Relaxed point defects in Cu3RuO6 (R-3)

Each is one defect in a periodic cell, named by the atoms that it adds and removes. Nearby atoms may have rearranged, and its site needn't be the most stable one. Unless it was free, the lattice is the bulk crystal's, which may come from another functional.

One O vacancy (Cu24O47Ru8, net moment 5.3 μB), relaxed in r2SCAN:
79
Lattice="0 0 -9.125 -8.7396 5.0458 -3.0417 0 10.0916 3.0417" pbc="T T T"
O -8.109 6.469 -11.008
Cu -6.329 4.809 -10.342
O -3.606 3.941 -9.593
O -7.84 8.698 -9.626
O -8.029 11.604 -9.614
Ru -4.413 7.587 -9.1
O -7.06 5.127 -8.637
O -3.467 6.316 -7.973
O -3.745 8.998 -7.978
O -7.786 13.9 -7.959
Cu -2.991 4.456 -7.879
O -5.933 7.414 -7.946
Cu -7.779 7.904 -7.914
Cu -7.326 12.061 -7.922
Cu -5.371 9.811 -7.354
Cu -0.961 2.201 -7.292
Cu -5.786 5.622 -7.279
Cu -1.978 7.311 -7.302
O -7.251 10.292 -7.278
O -2.801 2.697 -7.212
O -5.258 3.788 -7.225
O -1.671 5.008 -6.649
O -7.986 6.539 -6.595
O -3.482 11.196 -6.622
O -6.028 12.53 -6.596
Ru -8.725 10.098 -6.051
O -0.918 1.382 -5.591
O -5.03 6.097 -5.595
O -5.358 9.024 -5.63
O -2.738 7.515 -5.543
O -1.543 9.885 -4.953
O -3.734 3.94 -4.869
Cu -2.319 5.133 -4.896
Cu -7.361 6.995 -4.862
O -7.821 8.85 -4.902
Cu -3.344 10.488 -4.863
O -8.074 11.527 -4.913
Cu -6.732 12.891 -4.875
Ru -4.458 7.701 -4.716
Cu -1.97 2.242 -4.251
Cu -1.425 8.122 -4.267
Cu -6.377 9.929 -4.261
O -0.637 3.626 -4.21
Cu -5.338 4.77 -4.238
O -7.201 5.216 -4.228
O -4.967 11.22 -4.206
O -1.162 6.255 -3.981
O -6 7.428 -3.572
O -3.615 9.051 -3.616
O -7.803 13.751 -3.542
Ru -8.733 5.051 -3.048
Ru -4.371 12.608 -3
O -0.743 8.596 -2.556
O -2.681 2.609 -2.542
O -5.238 3.99 -2.528
O -7.059 10.16 -2.523
Cu -6.754 7.837 -1.859
Cu -2.979 9.455 -1.875
O -3.456 11.332 -1.851
O -5.933 12.441 -1.866
O -1.532 4.842 -1.796
Cu -7.771 12.951 -1.825
Ru -4.364 2.544 -1.536
Cu -3.249 5.528 -1.481
Ru -8.737 10.096 -1.539
Ru -0.004 10.084 -1.53
O -2.852 7.558 -1.289
O -0.933 1.252 -1.185
Cu -1.411 3.077 -1.211
Cu -0.942 7.258 -1.227
O -5.264 8.833 -1.176
Cu -5.776 10.67 -1.223
O -4.981 6.127 -1.148
O -1.669 9.903 -0.515
O -0.744 3.531 0.491
O -0.881 6.449 0.466
O -5.149 11.176 0.466
Cu -2.393 10.337 1.183
O -0.632 8.67 1.873
